Relaxed structures from a DFT study of these cases:
- an N dangling bond (backed by two Si) with added H near the interface of nitrided SiO2 on Si(001)
- an N dangling bond (backed by two Si) near the interface of nitrided SiO2 on Si(001)

They can include metastable forms and reference structures, such as a clean host or a free molecule. Learned potentials proposed many of the starting structures, and made any amorphous part.

A periodic cell (H6N9O79Si169, charge -1), relaxed in r2SCAN:
263
Lattice="12.1738 0 0 0 12.1738 0 0.1774 0.0424 29.7856" pbc="T T T"
O 0.698 5.776 0.141
O 4.809 9.824 0.176
O 7.142 2.581 0.304
Si 10.607 11.692 0.327
Si 1.528 0.246 0.363
Si 8.696 3.02 0.55
Si 3.978 5.348 0.536
Si 10.728 7.876 0.598
Si 6.312 10.354 0.574
Si 5.718 1.874 0.668
O 1.23 3.427 0.678
Si 3.36 9.255 0.718
Si 8.466 6.975 0.756
Si 0.035 6.338 1.564
Si 9.733 1.239 1.736
Si 1.361 2.187 1.732
Si 10.89 9.864 1.817
Si 4.805 3.639 1.899
Si 8.574 4.934 1.894
Si 3.72 7.263 1.864
Si 7.309 8.638 1.891
Si 6.078 0.009 2.004
Si 2.365 10.915 1.971
Si 11.599 1.821 3.094
Si 10.525 5.422 3.092
Si 1.809 6.738 3.125
Si 7.989 0.593 3.228
Si 3.034 2.943 3.246
Si 6.692 4.302 3.195
Si 5.521 7.901 3.231
Si 9.121 9.266 3.249
Si 0.551 10.282 3.252
Si 4.205 11.616 3.29
Si 9.823 7.31 4.446
Si 12.178 0.013 4.529
Si 7.346 2.46 4.534
Si 11.029 3.632 4.521
Si 2.4 4.862 4.482
Si 6.12 6.093 4.594
Si 1.222 8.489 4.589
Si 4.869 9.742 4.564
Si 3.676 1.226 4.681
Si 8.554 11.011 4.669
Si 1.813 0.609 5.949
Si 5.545 1.848 5.949
Si 9.181 3.068 5.888
Si 0.636 4.264 5.913
Si 4.243 5.476 5.875
Si 7.998 6.709 5.868
Si 11.573 7.903 5.92
Si 3.061 9.123 5.926
Si 6.695 10.365 5.939
Si 10.407 11.601 5.965
Si 6.124 0.014 7.305
Si 9.788 1.262 7.287
Si 1.246 2.46 7.291
Si 4.898 3.684 7.273
Si 8.583 4.899 7.262
Si 12.201 6.091 7.279
Si 3.674 7.292 7.272
Si 7.357 8.524 7.254
Si 11.006 9.742 7.287
Si 2.456 10.95 7.284
Si 7.97 0.623 8.636
Si 3.079 3.068 8.645
Si 6.737 4.308 8.62
Si 10.392 5.509 8.648
Si 1.855 6.704 8.647
Si 5.522 7.907 8.614
Si 9.169 9.144 8.635
Si 4.286 11.575 8.638
Si 11.606 1.864 8.657
Si 0.658 10.332 8.657
Si 3.682 1.232 9.985
Si 7.362 2.466 9.96
Si 11.026 3.704 10.005
Si 2.501 4.904 10.024
Si 6.145 6.122 10.018
Si 9.784 7.334 10.019
Si 1.258 8.514 10.036
Si 4.896 9.732 9.982
Si 8.574 10.967 9.996
Si 0.058 12.184 9.979
Si 5.527 1.857 11.295
Si 9.19 3.096 11.318
Si 6.728 10.345 11.325
Si 10.422 11.568 11.334
Si 1.874 0.606 11.359
Si 0.679 4.294 11.381
Si 4.324 5.548 11.402
Si 7.969 6.725 11.395
Si 11.599 7.935 11.404
Si 3.087 9.129 11.391
Si 9.846 1.265 12.614
Si 6.085 12.185 12.626
Si 1.323 2.451 12.704
Si 4.994 3.685 12.674
Si 8.596 4.881 12.738
Si 7.347 8.562 12.743
Si 2.437 10.947 12.747
Si 12.227 6.106 12.759
Si 3.722 7.367 12.83
Si 11.005 9.782 12.764
Si 7.966 0.663 13.839
Si 11.664 1.825 14.027
Si 3.201 3.065 14.012
Si 4.284 11.565 14.044
Si 6.781 4.266 14.105
Si 10.422 5.437 14.122
Si 9.165 9.192 14.101
Si 1.843 6.747 14.15
Si 5.581 7.996 14.201
Si 0.63 10.363 14.19
Si 7.424 2.369 15.336
Si 8.549 11.15 15.304
Si 3.778 1.243 15.379
Si 2.553 4.854 15.366
Si 9.794 7.303 15.386
Si 12.214 0.066 15.516
Si 11.072 3.586 15.468
Si 6.19 6.067 15.496
Si 1.215 8.543 15.602
Si 4.991 9.905 15.568
Si 5.778 1.309 16.624
Si 9.387 2.438 16.631
Si 10.148 0.026 16.678
Si 1.887 0.933 16.735
Si 0.906 3.886 16.7
Si 4.205 5.836 16.727
Si 6.656 11.258 16.714
Si 7.939 6.999 16.752
Si 3.224 8.91 16.826
Si 11.406 8.095 16.869
H 10.816 9.463 16.914
O 3.738 7.372 17.029
O 7.252 8.514 17.039
O 1.406 2.42 17.273
H 5.604 1.887 17.982
O 9.027 3.291 18.027
O 0.766 4.918 17.951
O 2.355 12.17 17.999
O 4.298 5.191 18.225
N 10.016 11.37 18.229
O 0.478 10.446 18.344
N 7.247 10.851 18.373
Si 7.087 9.15 18.544
N 3.066 9.513 18.464
Si 1.998 10.814 18.826
Si 8.454 6.734 19.048
O 5.624 8.796 19.093
Si 8.543 11.733 19.099
O 8.253 1.165 19.21
Si 11.245 7.5 19.22
Si 11.259 10.573 19.17
Si 8.426 2.77 19.446
O 8.206 8.338 19.41
Si 0.904 5.27 19.524
O 7.2 5.925 19.643
N 10.011 6.248 19.648
Si 3.873 5.624 19.741
O 0.496 6.842 19.686
Si 4.117 8.783 19.655
O 6.96 3.361 19.838
O 3.774 7.225 19.951
N 10.999 9.036 20.036
O 2.4 5.016 20.061
O 11.957 4.401 20.291
O 11.475 11.69 20.331
O 2.009 11.075 20.413
Si 6.595 4.761 20.585
O 8.866 11.301 20.632
N 9.487 3.354 20.691
Si 10.432 4.849 20.674
O 4.994 4.951 20.692
O 4.048 9.652 21.022
Si 10.257 11.741 21.395
Si 2.895 10.596 21.688
Si 10.723 9.032 21.777
O 10.228 1.009 22.016
O 7.348 4.959 22
Si 9.42 2.395 22.158
O 10.521 5.389 22.218
O 9.361 8.274 22.2
O 10.567 10.534 22.396
O 3.396 11.932 22.425
O 7.903 1.991 22.513
O 11.972 8.421 22.612
O 2.079 9.67 22.717
O 5.835 0.348 23.002
O 10.234 3.103 23.341
Si 7.035 5.644 23.44
Si 10.981 4.522 23.521
O 7.386 7.237 23.506
O 0.414 4.393 23.56
O 5.454 5.464 23.579
Si 0.892 9.082 23.622
Si 4.357 0.191 23.663
Si 6.997 1.276 23.675
Si 8.662 8.239 23.681
O 2.92 5.096 24.079
O 8.306 9.738 24.224
O 7.926 0.213 24.491
O 3.991 1.525 24.482
O 6.31 2.418 24.541
O 7.86 4.86 24.578
H 9.598 7.632 24.625
O 1.388 7.903 24.605
O 0.321 10.257 24.564
Si 1.535 4.562 24.719
O 4.268 11.113 24.698
Si 4.383 5.296 24.761
O 10.424 5.071 24.929
O 10.25 11.467 25.045
Si 8.668 11.09 25.079
Si 4.926 2.363 25.633
O 1.708 3.22 25.576
O 4.452 6.71 25.57
O 4.686 4.017 25.682
Si 9.033 4.651 25.664
Si 11.605 10.921 25.725
O 1.017 5.624 25.803
Si 0.839 7.189 25.953
O 5.397 9.279 26.07
O 9.086 3.142 26.249
O 11.445 7.447 26.227
Si 4.358 10.536 26.187
O 0.308 12.04 26.494
H 5.887 1.781 26.615
Si 5.221 7.736 26.556
O 8.289 10.824 26.635
O 2.959 9.865 26.7
O 8.807 5.631 26.913
O 6.692 7.174 26.851
O 11.168 9.892 26.89
N 3.621 2.039 26.999
Si 2.186 2.89 27.094
O 1.635 7.689 27.257
O 9.136 8.201 27.254
Si 10.74 8.41 27.308
O 4.731 11.697 27.26
O 10.706 1.406 27.497
Si 8.135 6.955 27.511
H 7.194 1.338 27.628
Si 9.34 2.244 27.577
Si 12.173 0.815 27.776
N 8.149 1.058 27.847
O 1.021 2.035 27.823
Si 2.818 8.637 27.752
O 4.233 7.829 27.851
Si 4.085 0.819 28.049
O 2.19 4.26 28.031
Si 8.356 11.555 28.08
O 9.491 3.28 28.84
O 11.27 8.104 28.796
O 9.752 11.306 28.907
O 2.841 0.289 28.976
O 7.211 10.823 28.971
O 5.22 1.359 29.093
O 7.927 6.759 29.089
H 5.094 5.582 29.187
O 2.497 9.138 29.247
N 12.297 0.052 29.356
Si 2.019 4.689 29.583

A periodic cell (H6N9O79Si169, charge -1), relaxed in r2SCAN:
263
Lattice="12.1738 0 0 0 12.1738 0 0.1774 0.0424 29.7856" pbc="T T T"
O 0.725 5.753 0.151
O 4.828 9.812 0.203
O 7.182 2.579 0.316
Si 10.664 11.734 0.307
Si 1.583 0.288 0.354
Si 5.748 1.877 0.635
Si 8.728 3.044 0.557
O 1.306 3.403 0.648
Si 4.025 5.382 0.57
Si 10.751 7.878 0.592
Si 6.328 10.354 0.595
Si 8.463 7 0.707
Si 3.411 9.214 0.808
Si 0.065 6.343 1.565
Si 9.77 1.259 1.733
Si 1.394 2.199 1.752
Si 10.926 9.883 1.794
Si 4.833 3.636 1.892
Si 8.586 4.967 1.875
Si 7.337 8.643 1.903
Si 6.087 0.022 1.999
Si 3.785 7.25 1.958
Si 2.404 10.933 1.96
Si 11.622 1.844 3.102
Si 10.539 5.441 3.087
Si 1.83 6.74 3.147
Si 8.009 0.607 3.214
Si 6.718 4.309 3.191
Si 9.157 9.284 3.24
Si 0.581 10.303 3.239
Si 3.065 2.956 3.258
Si 5.583 7.903 3.286
Si 4.226 11.634 3.299
Si 9.848 7.326 4.447
Si 12.198 0.025 4.529
Si 7.37 2.468 4.533
Si 11.038 3.65 4.524
Si 2.42 4.867 4.5
Si 6.158 6.082 4.623
Si 1.241 8.508 4.589
Si 4.893 9.757 4.579
Si 3.696 1.236 4.695
Si 8.571 11.023 4.66
Si 9.198 3.073 5.896
Si 0.65 4.267 5.921
Si 4.266 5.48 5.891
Si 8.032 6.71 5.885
Si 11.595 7.913 5.923
Si 3.079 9.13 5.932
Si 6.72 10.377 5.947
Si 1.829 0.614 5.956
Si 5.569 1.855 5.955
Si 10.423 11.609 5.963
Si 6.141 0.021 7.315
Si 9.802 1.263 7.292
Si 1.256 2.461 7.3
Si 4.916 3.684 7.286
Si 8.606 4.899 7.278
Si 0.044 6.097 7.284
Si 3.689 7.297 7.283
Si 7.373 8.528 7.261
Si 11.016 9.749 7.291
Si 2.468 10.953 7.292
Si 7.984 0.625 8.647
Si 6.753 4.309 8.632
Si 5.537 7.91 8.624
Si 9.182 9.145 8.643
Si 4.3 11.576 8.646
Si 11.617 1.861 8.666
Si 3.092 3.064 8.653
Si 10.412 5.508 8.661
Si 1.87 6.702 8.656
Si 0.667 10.332 8.664
Si 3.688 1.228 9.997
Si 7.373 2.465 9.973
Si 11.037 3.698 10.017
Si 2.51 4.897 10.033
Si 6.154 6.12 10.03
Si 9.791 7.331 10.028
Si 1.263 8.51 10.043
Si 4.905 9.732 9.993
Si 8.581 10.966 10.006
Si 0.063 12.18 9.988
Si 5.534 1.85 11.307
Si 9.199 3.091 11.334
Si 6.736 10.342 11.339
Si 10.428 11.564 11.345
Si 1.876 0.599 11.371
Si 0.689 4.282 11.392
Si 4.332 5.539 11.413
Si 7.977 6.718 11.407
Si 11.604 7.928 11.414
Si 3.091 9.123 11.399
Si 9.849 1.256 12.632
Si 6.092 12.181 12.644
Si 1.32 2.437 12.722
Si 4.995 3.673 12.688
Si 8.598 4.872 12.755
Si 12.227 6.092 12.763
Si 3.719 7.357 12.836
Si 7.349 8.553 12.755
Si 11.007 9.775 12.772
Si 2.434 10.938 12.758
Si 7.971 0.658 13.864
Si 3.198 3.05 14.024
Si 11.661 1.809 14.052
Si 6.783 4.248 14.121
Si 10.429 5.417 14.136
Si 9.17 9.181 14.11
Si 4.282 11.555 14.051
Si 1.837 6.733 14.154
Si 5.577 7.98 14.206
Si 0.625 10.352 14.205
Si 8.545 11.133 15.319
Si 3.772 1.227 15.393
Si 7.425 2.358 15.371
Si 2.533 4.838 15.369
Si 9.809 7.291 15.388
Si 12.207 0.047 15.544
Si 11.057 3.563 15.498
Si 6.181 6.049 15.502
Si 1.199 8.524 15.61
Si 4.975 9.884 15.569
Si 5.771 1.284 16.639
Si 9.383 2.407 16.684
Si 0.893 3.865 16.718
Si 4.184 5.815 16.723
Si 7.95 6.972 16.733
Si 6.638 11.226 16.713
Si 10.137 12.17 16.711
Si 1.888 0.913 16.758
Si 3.203 8.891 16.825
Si 11.399 8.08 16.899
H 10.827 9.454 16.941
O 3.721 7.352 17.03
O 7.279 8.493 17.017
O 1.407 2.402 17.291
H 5.597 1.847 18.003
O 0.729 4.888 17.972
O 2.368 12.153 18.021
O 9.041 3.213 18.113
O 4.245 5.139 18.209
N 9.993 11.333 18.257
O 0.461 10.49 18.427
N 7.21 10.8 18.37
Si 7.064 9.095 18.527
N 3.036 9.483 18.467
Si 2.005 10.806 18.863
Si 8.433 6.681 19.029
O 5.59 8.709 19.023
Si 8.504 11.658 19.116
Si 11.235 10.585 19.239
O 8.235 1.088 19.294
Si 11.22 7.479 19.258
O 8.159 8.275 19.419
Si 8.415 2.692 19.523
Si 0.861 5.226 19.55
O 7.171 5.824 19.544
Si 4.097 8.711 19.623
Si 3.83 5.562 19.728
N 9.978 6.213 19.67
O 0.461 6.798 19.726
O 6.937 3.275 19.894
O 3.732 7.162 19.926
O 2.361 4.957 20.073
N 11.004 9.024 20.076
O 11.907 4.357 20.314
O 11.362 11.718 20.41
O 2.065 11.06 20.453
Si 6.568 4.717 20.553
O 8.791 11.135 20.626
Si 10.385 4.811 20.709
O 4.967 4.894 20.665
N 9.433 3.309 20.792
O 4.077 9.553 21.001
Si 10.109 11.676 21.447
Si 2.991 10.548 21.693
Si 10.768 9.013 21.822
O 7.335 5.002 21.947
O 9.819 0.905 22.086
O 10.47 5.367 22.247
Si 9.387 2.431 22.324
O 9.442 8.203 22.25
O 10.524 10.502 22.446
O 3.64 11.841 22.372
O 12.056 8.449 22.624
O 2.161 9.693 22.766
O 5.954 0.83 22.862
O 7.975 2.388 23.114
O 10.527 3.009 23.293
Si 7.015 5.685 23.382
Si 4.574 0.272 23.546
Si 11.004 4.526 23.535
O 5.418 5.591 23.451
O 7.416 7.247 23.493
O 0.432 4.533 23.596
Si 8.717 8.194 23.715
Si 0.962 9.106 23.655
Si 7.045 1.333 23.951
O 2.887 5.255 23.988
O 3.885 1.62 24.208
O 8.364 9.681 24.269
O 7.963 0.128 24.47
O 7.743 4.834 24.549
Si 4.362 5.399 24.635
O 0.33 10.268 24.566
Si 1.573 4.672 24.719
H 9.613 7.554 24.673
O 1.461 7.939 24.65
O 5.046 11.415 24.663
O 10.333 5.042 24.906
Si 8.69 11.032 25.119
O 10.262 11.443 25.097
O 6.235 1.986 25.234
H 2.872 11.133 25.179
Si 4.642 2.395 25.431
O 4.656 4.014 25.399
O 1.863 3.313 25.535
Si 8.928 4.684 25.644
O 4.487 6.653 25.619
Si 11.642 10.926 25.747
O 4.981 9.282 25.788
O 1.078 5.662 25.87
Si 4.09 10.717 25.94
Si 0.91 7.237 26.007
O 11.5 7.47 26.223
O 9.013 3.188 26.263
Si 5.139 7.858 26.491
O 0.313 12.09 26.472
O 8.293 10.8 26.671
O 8.655 5.716 26.836
O 6.695 7.501 26.779
N 3.772 2.092 26.918
O 11.255 9.907 26.936
Si 2.287 2.953 27.062
O 2.954 10.021 27.078
O 4.716 11.766 27.137
O 9.198 8.241 27.244
O 1.688 7.714 27.314
Si 10.799 8.422 27.316
O 10.771 1.531 27.484
Si 8.085 7.088 27.457
H 7.237 1.346 27.618
Si 9.358 2.289 27.574
Si 12.222 0.878 27.743
O 1.133 2.051 27.72
N 8.192 1.07 27.819
O 4.274 7.852 27.87
Si 2.855 8.672 27.88
Si 4.165 0.815 28.003
O 2.316 4.266 28.049
Si 8.385 11.568 28.092
O 9.495 3.324 28.838
O 11.317 8.082 28.799
O 9.806 11.361 28.884
O 2.908 0.462 28.983
O 5.325 1.406 28.998
O 7.897 6.848 29.04
O 7.257 10.855 29.017
H 5.137 5.63 29.221
N 0.176 0.128 29.332
O 2.493 8.928 29.437
Si 2.083 4.703 29.602

A periodic cell (H6N9O79Si169, charge -1), relaxed in r2SCAN:
263
Lattice="12.1738 0 0 0 12.1738 0 0.1774 0.0424 29.7856" pbc="T T T"
O 0.735 5.779 0.1
O 4.856 9.843 0.138
O 7.229 2.601 0.317
Si 1.624 0.299 0.383
Si 10.713 11.692 0.358
Si 4.005 5.367 0.539
Si 8.785 3.034 0.563
Si 6.359 10.352 0.58
Si 5.797 1.91 0.659
O 1.215 3.438 0.701
Si 10.733 7.923 0.69
Si 3.396 9.284 0.679
Si 8.471 6.953 0.784
Si 0.075 6.351 1.531
Si 9.793 1.239 1.744
Si 1.4 2.211 1.769
Si 3.745 7.295 1.842
Si 4.854 3.66 1.892
Si 8.63 4.933 1.926
Si 7.336 8.643 1.907
Si 10.922 9.894 1.91
Si 6.108 0.024 1.986
Si 2.424 10.933 1.968
Si 11.639 1.833 3.118
Si 10.578 5.446 3.099
Si 1.837 6.76 3.105
Si 8.019 0.612 3.22
Si 6.731 4.315 3.203
Si 5.537 7.923 3.229
Si 3.082 2.975 3.251
Si 9.126 9.297 3.288
Si 0.61 10.317 3.277
Si 4.244 11.642 3.294
Si 7.37 2.471 4.537
Si 11.062 3.653 4.529
Si 2.43 4.894 4.478
Si 9.848 7.331 4.452
Si 0.04 0.034 4.555
Si 6.14 6.112 4.589
Si 1.255 8.502 4.588
Si 4.892 9.763 4.568
Si 3.702 1.249 4.685
Si 8.555 11.043 4.688
Si 9.204 3.087 5.885
Si 0.668 4.286 5.913
Si 4.266 5.5 5.876
Si 8.015 6.728 5.864
Si 11.599 7.926 5.917
Si 3.084 9.141 5.93
Si 1.843 0.635 5.964
Si 5.567 1.866 5.954
Si 6.703 10.391 5.953
Si 10.424 11.619 5.969
Si 6.128 0.034 7.317
Si 9.803 1.281 7.287
Si 1.266 2.484 7.299
Si 4.91 3.704 7.273
Si 8.594 4.916 7.255
Si 0.044 6.11 7.274
Si 3.693 7.312 7.276
Si 7.372 8.543 7.251
Si 11.02 9.759 7.287
Si 2.471 10.966 7.289
Si 7.981 0.641 8.634
Si 6.746 4.329 8.614
Si 10.401 5.526 8.638
Si 1.867 6.723 8.644
Si 5.538 7.932 8.612
Si 9.181 9.158 8.63
Si 4.292 11.594 8.648
Si 11.617 1.884 8.655
Si 3.093 3.09 8.651
Si 0.666 10.35 8.659
Si 0.059 0.028 9.976
Si 3.681 1.251 9.991
Si 7.362 2.486 9.951
Si 11.025 3.722 9.998
Si 2.504 4.925 10.025
Si 6.154 6.145 10.01
Si 9.785 7.344 10.013
Si 1.26 8.527 10.034
Si 4.902 9.749 9.984
Si 8.58 10.98 9.987
Si 5.53 1.873 11.291
Si 9.182 3.118 11.309
Si 6.737 10.36 11.32
Si 10.419 11.585 11.328
Si 1.867 0.625 11.359
Si 0.672 4.315 11.374
Si 4.332 5.577 11.389
Si 7.971 6.74 11.395
Si 11.595 7.945 11.398
Si 3.087 9.143 11.386
Si 6.093 0.024 12.619
Si 9.823 1.283 12.599
Si 1.304 2.471 12.696
Si 5 3.716 12.651
Si 8.588 4.894 12.74
Si 7.34 8.574 12.742
Si 2.427 10.959 12.737
Si 12.21 6.117 12.76
Si 3.715 7.381 12.826
Si 10.993 9.79 12.75
Si 7.959 0.682 13.852
Si 11.626 1.852 14.006
Si 3.196 3.11 13.966
Si 4.285 11.57 14.015
Si 6.776 4.271 14.107
Si 10.402 5.455 14.134
Si 1.829 6.758 14.139
Si 9.155 9.21 14.096
Si 5.571 8.003 14.2
Si 0.612 10.367 14.173
Si 3.789 1.283 15.289
Si 8.531 11.16 15.31
Si 7.411 2.381 15.362
Si 2.526 4.865 15.355
Si 9.763 7.329 15.392
Si 12.162 0.077 15.464
Si 11.036 3.592 15.478
Si 6.174 6.065 15.493
Si 1.189 8.546 15.59
Si 4.966 9.91 15.558
Si 1.877 0.948 16.57
Si 5.746 1.302 16.611
Si 10.126 0.029 16.695
Si 9.371 2.434 16.676
Si 0.883 3.872 16.686
Si 4.181 5.828 16.72
Si 6.63 11.244 16.714
Si 7.907 7.005 16.762
Si 3.198 8.9 16.809
Si 11.385 8.093 16.875
H 10.82 9.471 16.93
O 3.73 7.369 17.009
O 7.15 8.48 17.081
O 1.402 2.396 17.211
O 2.431 12.082 17.692
H 5.543 1.879 17.966
O 0.726 4.858 17.965
O 9.037 3.233 18.111
O 4.244 5.174 18.214
N 9.993 11.373 18.239
N 3.006 9.495 18.436
O 0.458 10.55 18.36
N 7.212 10.825 18.367
Si 7.009 9.13 18.585
Si 2.022 10.884 18.702
Si 8.422 6.717 19.055
Si 8.511 11.682 19.114
Si 11.215 7.491 19.229
O 5.551 8.833 19.177
Si 11.247 10.606 19.202
O 8.214 1.111 19.289
O 8.13 8.307 19.442
Si 8.403 2.712 19.52
Si 0.852 5.23 19.536
O 7.16 5.866 19.581
Si 3.819 5.604 19.732
N 9.968 6.228 19.679
O 0.456 6.802 19.674
Si 4.013 8.779 19.673
O 6.924 3.307 19.881
O 3.713 7.202 19.928
N 10.995 9.041 20.01
O 2.354 4.978 20.066
O 2.192 11.442 20.181
O 11.896 4.369 20.311
O 11.385 11.724 20.384
Si 6.555 4.74 20.561
O 8.813 11.171 20.624
Si 10.377 4.818 20.72
O 4.955 4.933 20.675
N 9.414 3.307 20.806
O 3.829 9.628 21.03
Si 10.156 11.666 21.443
Si 2.758 10.768 21.55
Si 10.84 8.991 21.783
O 7.33 4.976 21.965
O 9.889 0.9 22.103
O 9.484 8.2 22.23
Si 9.343 2.394 22.323
O 10.478 5.358 22.261
O 3.529 11.992 22.288
O 1.583 10.169 22.385
O 10.56 10.475 22.421
O 12.127 8.359 22.461
O 7.873 2.215 23.027
O 5.904 0.455 23.131
O 10.39 3.033 23.358
Si 7.054 5.641 23.416
O 5.448 5.6 23.485
Si 4.345 0.295 23.564
Si 10.973 4.525 23.567
O 7.542 7.174 23.586
Si 1.082 8.978 23.56
O 0.4 4.486 23.685
Si 8.835 8.166 23.72
H 2.474 8.461 23.653
Si 7.041 1.204 24.009
O 2.878 5.258 24.042
O 3.911 1.759 24.155
O 8.42 9.642 24.291
O 8.023 0.088 24.594
O 7.741 4.718 24.559
Si 4.364 5.435 24.646
O 0.571 10.214 24.573
H 9.781 7.59 24.676
O 0.563 7.744 24.691
Si 1.564 4.663 24.782
O 4.172 11.377 24.751
O 10.308 5.063 24.936
O 10.388 11.38 25.035
Si 8.826 10.975 25.135
O 6.235 1.942 25.256
Si 4.672 2.448 25.432
O 1.906 3.267 25.533
O 4.694 4.07 25.462
O 4.486 6.764 25.549
Si 8.927 4.621 25.665
Si 11.738 10.734 25.669
O 1.135 5.578 26.017
O 5.321 9.355 25.96
Si 0.606 7.091 26.112
Si 4.327 10.634 26.158
O 9.062 3.123 26.273
Si 5.173 7.837 26.536
O 11.18 9.576 26.647
O 0.314 11.821 26.614
O 2.931 10.026 26.721
O 8.447 10.752 26.696
O 11.318 6.974 26.812
N 3.804 2.03 26.892
O 8.594 5.614 26.875
O 6.618 7.317 26.967
Si 2.291 2.867 27.051
O 1.535 7.851 27.211
O 4.844 11.719 27.272
O 9.08 8.158 27.44
O 10.82 1.451 27.46
Si 10.69 8.301 27.453
Si 9.423 2.236 27.588
Si 8.042 6.936 27.588
O 1.173 1.896 27.656
Si 2.734 8.753 27.712
Si 12.238 0.743 27.757
H 7.295 1.312 27.797
O 4.141 7.926 27.785
N 8.262 1.022 27.88
Si 4.226 0.837 28.048
O 2.315 4.136 28.088
Si 8.486 11.519 28.113
O 9.576 3.278 28.847
O 9.905 11.296 28.899
O 2.973 0.437 29.006
O 5.377 1.47 29.001
O 11.241 8.448 28.958
O 7.327 10.823 29.014
H 5.076 5.599 29.153
O 7.876 6.639 29.16
O 2.493 9.229 29.237
N 0.22 0.098 29.387
Si 2.057 4.671 29.606
